Relaxed structures from a DFT study of the Σ83 (992)[1-10] symmetric tilt grain boundary in bcc W

They can include metastable forms and reference structures, such as a clean host or a free molecule. Learned potentials proposed many of the starting structures, and made any amorphous part.

One form of the boundary (W98), relaxed in r2SCAN:
98
Lattice="4.4816 0 0 0 14.4354 0 0 0 24.66" pbc="T T T"
W 1.12 11.218 0.304
W 3.361 9.615 0.648
W 1.12 8.023 0.967
W 3.361 6.454 1.248
W 1.12 4.875 1.392
W 3.361 3.3 1.467
W 1.12 1.699 1.621
W 3.361 0.152 1.787
W 1.12 13.22 2.338
W 3.361 11.695 2.515
W 1.12 10.16 2.695
W 3.361 8.328 3.169
W 1.12 6.603 3.6
W 3.361 1.768 3.651
W 1.12 3.358 3.661
W 3.361 4.964 3.686
W 1.12 12.182 4.843
W 1.12 8.986 4.878
W 3.361 10.575 4.867
W 3.361 13.82 4.928
W 1.12 1.11 5.36
W 3.361 2.943 5.834
W 1.12 4.477 6.014
W 3.361 6.003 6.191
W 1.12 7.369 6.742
W 3.361 8.917 6.908
W 1.12 10.518 7.061
W 3.361 12.093 7.136
W 1.12 13.672 7.28
W 3.361 0.805 7.562
W 1.12 2.397 7.88
W 3.361 4 8.225
W 1.12 5.512 8.558
W 3.361 7.071 8.852
W 1.12 8.639 9.11
W 3.361 10.208 9.248
W 1.12 11.782 9.387
W 3.361 13.355 9.553
W 1.12 0.485 9.789
W 3.361 2.05 10.097
W 1.12 3.609 10.429
W 3.361 5.168 10.761
W 1.12 6.733 11.07
W 3.361 8.298 11.306
W 1.12 9.872 11.472
W 3.361 11.445 11.611
W 1.12 13.014 11.749
W 3.361 0.147 12.007
W 1.12 1.705 12.301
W 3.361 3.217 12.633
W 1.12 4.821 12.978
W 3.361 6.413 13.296
W 1.12 7.981 13.578
W 3.361 9.56 13.722
W 1.12 11.135 13.797
W 3.361 12.737 13.951
W 1.12 14.284 14.117
W 3.361 1.215 14.668
W 1.12 2.741 14.845
W 3.361 4.275 15.024
W 1.12 6.108 15.499
W 3.361 7.833 15.93
W 1.12 9.471 16.016
W 3.361 11.078 15.991
W 1.12 12.668 15.981
W 3.361 2.254 17.173
W 1.12 3.86 17.197
W 3.361 5.45 17.208
W 1.12 0.615 17.258
W 3.361 13.326 17.69
W 1.12 11.493 18.164
W 3.361 9.958 18.344
W 1.12 8.433 18.521
W 3.361 7.066 19.072
W 1.12 5.519 19.238
W 3.361 3.917 19.391
W 1.12 2.343 19.466
W 3.361 0.764 19.61
W 1.12 13.63 19.892
W 3.361 12.038 20.21
W 1.12 10.435 20.555
W 3.361 8.923 20.888
W 1.12 7.364 21.182
W 3.361 5.796 21.44
W 1.12 4.227 21.578
W 3.361 2.654 21.717
W 1.12 1.08 21.883
W 3.361 13.951 22.119
W 1.12 12.386 22.427
W 3.361 10.827 22.759
W 1.12 9.268 23.091
W 3.361 7.703 23.4
W 1.12 6.137 23.636
W 3.361 4.564 23.802
W 1.12 2.99 23.941
W 3.361 1.422 24.079
W 1.12 14.289 24.337
W 3.361 12.73 24.631

One form of the boundary (W102), relaxed in r2SCAN:
102
Lattice="4.4816 0 0 0 14.4354 0 0 0 25.6268" pbc="T T T"
W 0 9.658 0.009
W 2.241 8.089 0.096
W 0 6.475 0.303
W 2.241 4.934 0.514
W 0 3.513 0.992
W 2.241 2.013 1.225
W 0 0.25 1.724
W 2.241 13.079 2.145
W 2.241 6.621 2.318
W 0 8.205 2.258
W 2.241 9.795 2.258
W 0 11.388 2.254
W 2.241 1.041 3.522
W 0 2.621 3.474
W 2.241 4.22 3.5
W 0 5.935 3.894
W 2.241 7.954 4.39
W 0 9.486 4.5
W 2.241 11.061 4.618
W 0 12.568 4.762
W 2.241 13.929 5.42
W 0 1.034 5.583
W 2.241 2.623 5.747
W 0 4.172 5.87
W 2.241 5.773 6.093
W 0 7.364 6.36
W 2.241 9.037 6.683
W 0 10.603 6.896
W 2.241 12.105 7.213
W 0 13.659 7.52
W 2.241 0.79 7.814
W 0 2.331 7.991
W 2.241 3.887 8.153
W 0 5.44 8.336
W 2.241 7.014 8.548
W 0 8.615 8.804
W 2.241 10.195 9.098
W 0 11.771 9.411
W 2.241 13.334 9.729
W 0 0.45 10.029
W 2.241 1.999 10.263
W 0 3.543 10.431
W 2.241 5.094 10.575
W 0 6.674 10.748
W 2.241 8.247 10.947
W 0 9.839 11.247
W 2.241 11.418 11.57
W 0 12.968 11.963
W 2.241 0.101 12.289
W 0 1.646 12.583
W 2.241 3.204 12.731
W 0 4.777 12.823
W 2.241 6.347 12.91
W 0 7.961 13.116
W 2.241 9.502 13.327
W 0 10.922 13.805
W 2.241 12.422 14.039
W 0 14.186 14.537
W 2.241 1.356 14.959
W 0 3.047 15.067
W 2.241 4.64 15.071
W 0 6.23 15.071
W 2.241 7.814 15.132
W 2.241 10.215 16.313
W 0 11.815 16.287
W 2.241 13.395 16.336
W 0 8.501 16.708
W 2.241 6.482 17.204
W 0 4.95 17.314
W 2.241 3.375 17.432
W 0 1.867 17.575
W 2.241 0.507 18.233
W 0 13.401 18.397
W 2.241 11.813 18.56
W 0 10.263 18.683
W 2.241 8.663 18.907
W 0 7.072 19.174
W 2.241 5.399 19.496
W 0 3.833 19.709
W 2.241 2.331 20.027
W 0 0.777 20.333
W 2.241 13.645 20.627
W 0 12.104 20.804
W 2.241 10.549 20.966
W 0 8.996 21.15
W 2.241 7.422 21.362
W 0 5.821 21.618
W 2.241 4.24 21.912
W 0 2.664 22.225
W 2.241 1.101 22.543
W 0 13.985 22.843
W 2.241 12.437 23.076
W 0 10.892 23.245
W 2.241 9.341 23.389
W 0 7.762 23.562
W 2.241 6.188 23.76
W 0 4.596 24.061
W 2.241 3.018 24.383
W 0 1.468 24.777
W 2.241 14.334 25.103
W 0 12.79 25.397
W 2.241 11.232 25.544

One form of the boundary (W98), relaxed in r2SCAN:
98
Lattice="4.4816 0 0 0 14.4354 0 0 0 24.6336" pbc="T T T"
W 0 13.91 0.172
W 2.241 12.337 0.333
W 0 10.757 0.479
W 2.241 9.188 0.624
W 0 7.633 0.812
W 2.241 6.091 1.093
W 0 4.547 1.413
W 2.241 2.985 1.748
W 0 1.399 2.071
W 2.241 14.251 2.338
W 0 12.671 2.55
W 2.241 11.09 2.7
W 0 9.53 2.828
W 2.241 7.964 3.066
W 0 6.428 3.347
W 2.241 4.94 3.658
W 0 3.391 3.893
W 2.241 1.73 4.246
W 0 0.126 4.561
W 2.241 12.945 4.788
W 0 11.381 4.911
W 2.241 9.779 5.052
W 0 8.243 5.187
W 2.241 6.891 5.826
W 0 5.396 5.961
W 2.241 3.835 6.085
W 0 2.318 6.211
W 2.241 0.292 6.723
W 0 9.784 7.105
W 0 12.963 7.141
W 2.241 11.378 7.16
W 0 0.942 8.272
W 2.241 2.546 8.335
W 0 4.131 8.333
W 2.241 5.728 8.333
W 0 7.415 8.46
W 2.241 9.035 8.903
W 0 10.788 9.403
W 2.241 12.285 9.639
W 0 13.708 10.111
W 2.241 0.81 10.304
W 0 2.421 10.49
W 2.241 3.998 10.57
W 0 5.578 10.662
W 2.241 7.146 10.828
W 0 8.691 11.148
W 2.241 10.258 11.491
W 0 11.802 11.89
W 2.241 13.373 12.21
W 0 0.525 12.488
W 2.241 2.099 12.65
W 0 3.678 12.796
W 2.241 5.247 12.941
W 0 6.802 13.129
W 2.241 8.345 13.41
W 0 9.889 13.73
W 2.241 11.45 14.065
W 0 13.037 14.388
W 2.241 0.185 14.655
W 0 1.765 14.867
W 2.241 3.346 15.017
W 0 4.905 15.145
W 2.241 6.471 15.383
W 0 8.007 15.664
W 2.241 9.495 15.975
W 0 11.045 16.21
W 2.241 12.705 16.563
W 0 14.309 16.878
W 2.241 1.49 17.105
W 0 3.055 17.228
W 2.241 4.657 17.368
W 0 6.193 17.504
W 2.241 7.544 18.143
W 0 9.039 18.277
W 2.241 10.601 18.402
W 0 12.117 18.528
W 2.241 14.144 19.039
W 0 4.651 19.422
W 0 1.473 19.458
W 2.241 3.057 19.477
W 2.241 8.707 20.649
W 0 10.305 20.649
W 0 13.493 20.588
W 2.241 11.889 20.652
W 0 7.021 20.777
W 2.241 5.4 21.22
W 0 3.647 21.719
W 2.241 2.15 21.956
W 0 0.727 22.428
W 2.241 13.626 22.62
W 0 12.015 22.806
W 2.241 10.437 22.887
W 0 8.857 22.979
W 2.241 7.29 23.145
W 0 5.745 23.465
W 2.241 4.178 23.807
W 0 2.633 24.207
W 2.241 1.063 24.527

One form of the boundary (W202), relaxed in r2SCAN:
202
Lattice="8.9633 0 0 4.4816 14.4354 0 0 0 25.3957" pbc="T T T"
W 8.963 13.543 0.145
W 4.482 13.529 0.243
W 6.726 11.957 0.321
W 11.2 11.957 0.321
W 4.482 10.388 0.41
W 8.963 10.377 0.397
W 6.72 8.82 0.55
W 11.206 8.82 0.55
W 4.482 7.265 0.82
W 8.963 7.269 0.826
W 2.25 5.686 1.142
W 6.714 5.686 1.142
W 4.482 4.078 1.472
W 8.963 4.148 1.542
W 2.264 2.553 1.836
W 6.7 2.553 1.836
W 4.482 0.984 2.1
W 8.963 0.972 2.171
W 6.73 13.84 2.378
W 11.197 13.84 2.378
W 8.963 12.279 2.534
W 4.482 12.262 2.558
W 6.726 10.714 2.689
W 11.2 10.714 2.689
W 4.482 9.161 2.85
W 8.963 9.166 2.848
W 6.72 7.607 3.071
W 11.207 7.607 3.071
W 4.482 6.033 3.354
W 8.963 6.06 3.369
W 2.25 4.485 3.677
W 6.713 4.485 3.677
W 4.482 2.894 4.007
W 8.963 2.92 3.989
W 2.251 1.337 4.304
W 6.712 1.337 4.304
W 4.482 14.177 4.579
W 8.963 14.187 4.565
W 6.724 12.615 4.791
W 11.202 12.615 4.791
W 4.482 11.056 4.965
W 8.963 11.064 4.956
W 6.722 9.501 5.108
W 11.204 9.501 5.108
W 4.482 7.945 5.273
W 8.963 7.954 5.274
W 2.244 6.378 5.563
W 6.72 6.378 5.563
W 4.482 4.817 5.867
W 8.963 4.83 5.867
W 2.252 3.313 6.195
W 6.711 3.313 6.195
W 8.963 1.774 6.4
W 4.482 1.685 6.507
W 2.255 0.083 6.785
W 6.708 0.083 6.785
W 8.963 12.94 7.036
W 4.482 12.956 7.066
W 6.72 11.36 7.242
W 11.207 11.36 7.242
W 4.482 9.795 7.339
W 8.963 9.803 7.323
W 6.725 8.207 7.49
W 11.202 8.207 7.49
W 4.482 6.66 7.66
W 8.963 6.664 7.66
W 2.245 5.301 8.28
W 6.719 5.301 8.28
W 4.482 3.774 8.436
W 8.963 3.796 8.438
W 2.268 2.222 8.58
W 6.696 2.222 8.58
W 8.963 0.73 8.68
W 4.482 0.406 8.994
W 6.813 13.086 9.335
W 11.114 13.086 9.335
W 4.482 8.229 9.544
W 8.963 8.248 9.531
W 6.726 9.816 9.572
W 11.2 9.816 9.572
W 4.482 11.398 9.583
W 8.963 11.441 9.57
W 4.482 13.856 10.738
W 2.242 1.004 10.796
W 6.722 1.004 10.796
W 4.482 2.574 10.791
W 8.963 2.582 10.792
W 2.237 4.184 10.782
W 6.726 4.184 10.782
W 4.482 5.845 10.884
W 8.963 5.854 10.888
W 6.728 7.504 11.295
W 11.199 7.504 11.295
W 4.482 9.293 11.787
W 8.963 9.307 11.77
W 6.746 10.827 11.983
W 11.18 10.827 11.983
W 8.963 12.389 12.149
W 4.482 12.186 12.508
W 6.722 13.75 12.693
W 11.204 13.75 12.693
W 4.482 0.892 12.843
W 8.963 0.906 12.941
W 2.245 2.479 13.019
W 6.719 2.479 13.019
W 8.963 4.047 13.107
W 4.482 4.058 13.095
W 2.239 5.615 13.248
W 6.725 5.615 13.248
W 4.482 7.167 13.523
W 8.963 7.171 13.518
W 6.731 8.75 13.84
W 11.195 8.75 13.84
W 4.482 10.288 14.24
W 8.963 10.357 14.17
W 6.745 11.882 14.534
W 11.181 11.882 14.534
W 8.963 13.452 14.798
W 4.482 13.463 14.869
W 2.248 0.596 15.076
W 6.715 0.596 15.076
W 4.482 2.156 15.232
W 8.963 2.174 15.256
W 2.245 3.722 15.387
W 6.719 3.722 15.387
W 4.482 5.27 15.546
W 8.963 5.275 15.548
W 2.238 6.828 15.769
W 6.725 6.828 15.769
W 4.482 8.375 16.067
W 8.963 8.403 16.052
W 6.732 9.951 16.374
W 11.195 9.951 16.374
W 4.482 11.516 16.687
W 8.963 11.541 16.705
W 6.733 13.099 17.002
W 11.194 13.099 17.002
W 4.482 0.248 17.262
W 8.963 0.258 17.277
W 2.243 1.821 17.488
W 6.721 1.821 17.488
W 4.482 3.371 17.654
W 8.963 3.38 17.663
W 2.241 4.934 17.806
W 6.722 4.934 17.806
W 4.482 6.482 17.972
W 8.963 6.49 17.971
W 6.725 8.057 18.261
W 11.201 8.057 18.261
W 4.482 9.605 18.565
W 8.963 9.619 18.565
W 6.733 11.122 18.892
W 11.193 11.122 18.892
W 4.482 12.662 19.097
W 8.963 12.751 19.205
W 6.737 14.352 19.482
W 11.19 14.352 19.482
W 4.482 1.495 19.734
W 8.963 1.479 19.764
W 2.238 3.075 19.94
W 6.725 3.075 19.94
W 4.482 4.632 20.021
W 8.963 4.641 20.037
W 2.243 6.228 20.188
W 6.72 6.228 20.188
W 4.482 7.771 20.358
W 8.963 7.775 20.358
W 6.726 9.134 20.978
W 11.2 9.134 20.978
W 4.482 10.639 21.136
W 8.963 10.662 21.134
W 6.749 12.214 21.278
W 11.177 12.214 21.278
W 4.482 13.705 21.378
W 8.963 14.029 21.692
W 2.331 1.35 22.033
W 6.632 1.35 22.033
W 4.482 6.187 22.229
W 8.963 6.207 22.242
W 4.482 2.995 22.268
W 8.963 3.037 22.281
W 2.245 4.62 22.269
W 6.718 4.62 22.269
W 8.963 0.58 23.436
W 6.719 10.251 23.48
W 11.208 10.251 23.48
W 4.482 11.853 23.49
W 8.963 11.862 23.489
W 6.723 13.432 23.494
W 11.203 13.432 23.494
W 4.482 8.581 23.586
W 8.963 8.591 23.582
W 2.246 6.932 23.992
W 6.717 6.932 23.992
W 4.482 5.128 24.468
W 8.963 5.143 24.485
W 2.265 3.609 24.681
W 6.699 3.609 24.681
W 4.482 2.046 24.847
W 8.963 2.249 25.205
W 2.241 0.685 25.391
W 6.723 0.685 25.391

One form of the boundary (W202), relaxed in r2SCAN:
202
Lattice="8.9633 0 0 4.4816 14.4354 0 0 0 25.4192" pbc="T T T"
W 10.086 9.322 0.292
W 5.6 9.355 0.325
W 3.365 7.77 0.609
W 7.839 7.769 0.611
W 5.602 6.197 0.862
W 10.084 6.193 0.862
W 3.36 4.639 1.047
W 7.844 4.64 1.048
W 1.12 3.081 1.197
W 5.602 3.078 1.187
W 3.357 1.517 1.333
W 7.846 1.515 1.332
W 10.082 14.384 1.509
W 5.602 14.364 1.597
W 7.826 12.814 1.824
W 12.34 12.814 1.82
W 10.085 11.241 2.11
W 5.601 11.333 2.2
W 3.378 9.768 2.451
W 7.826 9.766 2.454
W 5.602 8.122 2.835
W 10.083 8.119 2.822
W 3.362 6.529 3.123
W 7.842 6.527 3.121
W 5.601 4.93 3.33
W 10.084 4.93 3.332
W 1.12 1.781 3.536
W 5.602 1.791 3.507
W 3.364 3.35 3.453
W 7.84 3.35 3.453
W 3.349 0.174 3.707
W 7.855 0.174 3.706
W 10.084 13.065 3.861
W 7.766 11.889 4.548
W 12.401 11.89 4.548
W 10.084 10.264 4.641
W 5.601 10.352 4.679
W 3.373 8.766 4.799
W 7.831 8.767 4.803
W 5.603 6.717 5.321
W 10.084 6.701 5.331
W 5.603 14.123 5.255
W 5.602 0.23 5.664
W 3.347 1.77 5.68
W 7.857 1.77 5.679
W 1.12 3.341 5.736
W 5.602 3.379 5.743
W 3.362 4.96 5.718
W 7.842 4.96 5.717
W 3.357 7.433 6.873
W 7.849 7.431 6.876
W 10.085 9.044 6.938
W 3.355 10.624 6.945
W 7.849 10.622 6.944
W 5.602 9.025 6.95
W 10.085 12.28 7.028
W 5.603 12.208 7.081
W 7.809 13.915 7.321
W 12.359 13.915 7.317
W 1.119 1.109 7.651
W 5.604 1.304 7.859
W 3.339 2.823 8.015
W 7.866 2.823 8.016
W 10.083 4.341 8.233
W 5.603 4.367 8.231
W 3.358 5.764 8.715
W 7.846 5.762 8.717
W 5.602 7.313 8.929
W 10.084 7.308 8.924
W 3.359 8.906 9.132
W 7.846 8.902 9.134
W 5.603 10.465 9.233
W 10.083 10.47 9.223
W 7.847 12.039 9.36
W 12.321 12.041 9.362
W 5.598 13.598 9.585
W 10.088 13.599 9.576
W 3.35 0.745 9.857
W 7.854 0.748 9.863
W 1.12 2.329 10.144
W 5.603 2.366 10.208
W 3.355 3.888 10.514
W 7.849 3.884 10.524
W 5.607 5.457 10.836
W 10.079 5.452 10.828
W 3.361 7.026 11.127
W 7.844 7.018 11.131
W 5.603 8.585 11.333
W 10.084 8.585 11.332
W 7.843 10.144 11.491
W 3.362 10.15 11.488
W 5.6 11.698 11.648
W 10.086 11.697 11.648
W 7.844 13.252 11.815
W 12.324 13.264 11.837
W 1.116 0.386 12.065
W 5.607 0.389 12.07
W 3.359 1.954 12.348
W 7.846 1.948 12.369
W 1.119 3.522 12.667
W 5.604 3.532 12.682
W 3.359 5.114 13.002
W 7.845 5.081 13.035
W 5.606 6.667 13.321
W 10.08 6.665 13.318
W 3.361 8.243 13.571
W 7.843 8.239 13.572
W 5.601 9.795 13.758
W 10.085 9.797 13.756
W 7.843 11.358 13.897
W 12.325 11.354 13.906
W 5.598 12.92 14.042
W 10.088 12.919 14.043
W 3.362 0.051 14.219
W 7.842 0.071 14.306
W 1.105 1.621 14.529
W 5.619 1.621 14.533
W 3.36 3.194 14.819
W 7.844 3.103 14.91
W 5.619 4.669 15.164
W 10.067 4.667 15.161
W 3.362 6.317 15.532
W 7.843 6.314 15.545
W 5.603 7.908 15.831
W 10.083 7.907 15.832
W 3.361 9.506 16.042
W 7.844 9.506 16.04
W 5.605 11.085 16.162
W 10.081 11.086 16.162
W 7.842 12.645 16.217
W 12.325 12.654 16.246
W 5.59 14.261 16.415
W 10.096 14.261 16.416
W 3.361 1.371 16.571
W 1.043 2.546 17.258
W 5.679 2.547 17.258
W 7.844 4.083 17.389
W 3.36 4.172 17.351
W 5.614 5.669 17.512
W 10.072 5.669 17.509
W 7.842 0.312 17.964
W 3.361 7.735 18.04
W 7.842 7.718 18.031
W 5.603 9.475 18.427
W 10.083 9.476 18.428
W 12.325 11.094 18.445
W 5.588 12.665 18.389
W 10.098 12.666 18.389
W 7.843 14.205 18.374
W 7.842 11.056 18.453
W 3.36 5.392 19.647
W 5.596 7.004 19.586
W 10.088 7.003 19.582
W 3.36 2.155 19.737
W 5.596 3.813 19.654
W 10.09 3.811 19.655
W 7.843 5.411 19.66
W 7.842 2.227 19.79
W 1.086 0.52 20.027
W 5.636 0.52 20.031
W 12.326 13.327 20.361
W 7.841 13.132 20.569
W 5.579 11.612 20.726
W 10.106 11.613 20.724
W 3.361 10.094 20.942
W 7.842 10.069 20.941
W 5.599 8.674 21.427
W 10.087 8.671 21.425
W 3.36 7.128 21.634
W 7.843 7.122 21.638
W 5.599 5.533 21.844
W 10.086 5.529 21.841
W 3.362 3.966 21.932
W 7.842 3.97 21.942
W 1.124 2.394 22.072
W 5.597 2.397 22.07
W 3.357 0.837 22.286
W 7.846 0.838 22.294
W 5.591 13.688 22.573
W 10.095 13.691 22.566
W 7.842 12.069 22.917
W 12.325 12.107 22.854
W 10.089 10.548 23.224
W 5.596 10.552 23.234
W 3.366 8.983 23.537
W 7.838 8.978 23.545
W 5.601 7.417 23.841
W 10.084 7.41 23.836
W 3.361 5.85 24.041
W 7.842 5.851 24.043
W 5.602 4.292 24.2
W 10.083 4.285 24.197
W 3.359 2.738 24.357
W 7.845 2.737 24.357
W 1.121 1.171 24.547
W 5.601 1.184 24.525
W 7.838 14.046 24.779
W 12.328 14.049 24.775
W 5.599 12.487 25.078
W 10.086 12.481 25.058
W 7.841 10.904 25.392
W 12.326 10.913 25.376

The cleaved cell (W98), relaxed in r2SCAN:
98
Lattice="4.4816 0 0 0 14.4354 0 0 0 37.66" pbc="T T F"
W 3.362 1.731 6.983
W 1.121 3.203 7.158
W 3.362 4.757 7.394
W 1.121 6.25 7.612
W 3.362 7.799 7.854
W 1.121 9.318 8.091
W 3.362 10.895 8.332
W 1.121 12.456 8.534
W 3.362 14.059 8.717
W 1.121 1.153 8.886
W 3.362 2.782 9.239
W 1.121 4.335 9.502
W 3.362 5.913 9.77
W 1.121 7.453 10.008
W 3.362 9.019 10.241
W 1.121 10.569 10.457
W 3.362 12.133 10.672
W 1.121 13.688 10.885
W 3.362 0.832 11.14
W 1.121 2.402 11.421
W 3.362 3.989 11.731
W 1.121 5.542 12
W 3.362 7.108 12.25
W 1.121 8.657 12.479
W 3.362 10.22 12.686
W 1.121 11.784 12.889
W 3.362 13.368 13.104
W 1.121 0.507 13.338
W 3.362 2.077 13.625
W 1.121 3.644 13.923
W 3.362 5.197 14.209
W 1.121 6.757 14.481
W 3.362 8.307 14.721
W 1.121 9.862 14.915
W 3.362 11.435 15.09
W 1.121 13.009 15.266
W 3.362 0.154 15.529
W 1.121 1.715 15.804
W 3.362 3.242 16.116
W 1.121 4.847 16.429
W 3.362 6.441 16.729
W 1.121 7.996 17.007
W 3.362 9.568 17.174
W 1.121 11.138 17.266
W 3.362 12.747 17.45
W 1.121 14.294 17.634
W 3.362 1.245 18.14
W 1.121 2.768 18.321
W 3.362 4.317 18.489
W 1.121 6.115 18.935
W 3.362 7.811 19.363
W 1.121 9.463 19.468
W 3.362 11.056 19.456
W 1.121 12.648 19.475
W 3.362 2.276 20.64
W 1.121 0.648 20.715
W 1.121 3.883 20.664
W 3.362 5.464 20.68
W 3.362 13.348 21.136
W 1.121 11.461 21.634
W 3.362 9.935 21.806
W 1.121 8.406 21.968
W 3.362 7.058 22.552
W 1.121 5.51 22.712
W 1.121 2.335 22.938
W 3.362 3.905 22.86
W 3.362 0.759 23.089
W 1.121 13.632 23.348
W 3.362 12.045 23.666
W 1.121 10.444 24.015
W 3.362 8.928 24.346
W 1.121 7.367 24.628
W 3.362 5.781 24.891
W 1.121 4.211 25.041
W 3.362 2.631 25.193
W 1.121 1.082 25.368
W 3.362 13.959 25.59
W 1.121 12.406 25.874
W 3.362 10.835 26.215
W 1.121 9.264 26.538
W 3.362 7.685 26.836
W 1.121 6.121 27.057
W 3.362 4.538 27.257
W 1.121 2.986 27.434
W 3.362 1.417 27.629
W 1.121 14.322 27.848
W 3.362 12.751 28.117
W 1.121 11.209 28.401
W 3.362 9.583 28.784
W 1.121 8.05 28.982
W 3.362 6.437 29.188
W 1.121 4.871 29.377
W 3.362 3.287 29.595
W 1.121 1.774 29.792
W 3.362 0.241 30.031
W 1.121 13.186 30.232
W 3.362 11.648 30.479
W 1.121 10.18 30.677

The cleaved cell (W98), relaxed in r2SCAN:
98
Lattice="4.4816 0 0 0 14.4354 0 0 0 37.66" pbc="T T F"
W 1.121 9.471 6.98
W 3.362 10.946 7.143
W 1.121 12.515 7.358
W 3.362 14.03 7.56
W 1.121 1.171 7.812
W 3.362 2.706 8.068
W 1.121 4.291 8.347
W 3.362 5.84 8.578
W 1.121 7.416 8.771
W 3.362 8.933 8.922
W 1.121 10.547 9.229
W 3.362 12.106 9.459
W 1.121 13.694 9.698
W 3.362 0.818 9.937
W 1.121 2.394 10.199
W 3.362 3.95 10.466
W 1.121 5.5 10.731
W 3.362 7.043 10.971
W 1.121 8.6 11.203
W 3.362 10.155 11.433
W 1.121 11.741 11.674
W 3.362 13.324 11.897
W 1.121 0.477 12.132
W 3.362 2.044 12.403
W 1.121 3.621 12.687
W 3.362 5.171 12.969
W 1.121 6.732 13.24
W 3.362 8.279 13.468
W 1.121 9.829 13.672
W 3.362 11.396 13.857
W 1.121 12.971 14.033
W 3.362 0.12 14.3
W 1.121 1.685 14.578
W 3.362 3.211 14.881
W 1.121 4.813 15.193
W 3.362 6.396 15.492
W 1.121 7.949 15.769
W 3.362 9.517 15.931
W 1.121 11.09 16.026
W 3.362 12.704 16.198
W 1.121 14.26 16.392
W 3.362 1.206 16.924
W 1.121 2.73 17.087
W 3.362 4.277 17.25
W 1.121 6.092 17.716
W 3.362 7.793 18.143
W 1.121 9.436 18.236
W 3.362 11.04 18.224
W 1.121 12.615 18.22
W 3.362 2.219 19.424
W 1.121 3.822 19.436
W 3.362 5.397 19.44
W 1.121 0.575 19.517
W 3.362 13.31 19.944
W 1.121 11.495 20.41
W 3.362 9.948 20.573
W 1.121 8.424 20.736
W 3.362 7.043 21.268
W 1.121 5.486 21.462
W 3.362 3.872 21.634
W 1.121 2.299 21.729
W 3.362 0.731 21.891
W 1.121 13.613 22.168
W 3.362 12.031 22.467
W 1.121 10.428 22.778
W 3.362 8.903 23.082
W 1.121 7.338 23.36
W 3.362 5.754 23.627
W 1.121 4.178 23.803
W 3.362 2.611 23.988
W 1.121 1.061 24.192
W 3.362 13.949 24.42
W 1.121 12.388 24.691
W 3.362 10.839 24.973
W 1.121 9.262 25.257
W 3.362 7.695 25.528
W 1.121 6.106 25.763
W 3.362 4.523 25.986
W 1.121 2.938 26.227
W 3.362 1.382 26.457
W 1.121 14.261 26.689
W 3.362 12.717 26.929
W 1.121 11.167 27.194
W 3.362 9.611 27.461
W 1.121 8.036 27.723
W 3.362 6.477 27.962
W 1.121 4.889 28.201
W 3.362 3.329 28.431
W 1.121 1.715 28.738
W 3.362 0.198 28.889
W 1.121 13.058 29.082
W 3.362 11.509 29.313
W 1.121 9.923 29.592
W 3.362 8.389 29.848
W 1.121 6.813 30.1
W 3.362 5.297 30.302
W 1.121 3.729 30.517
W 3.362 2.253 30.68
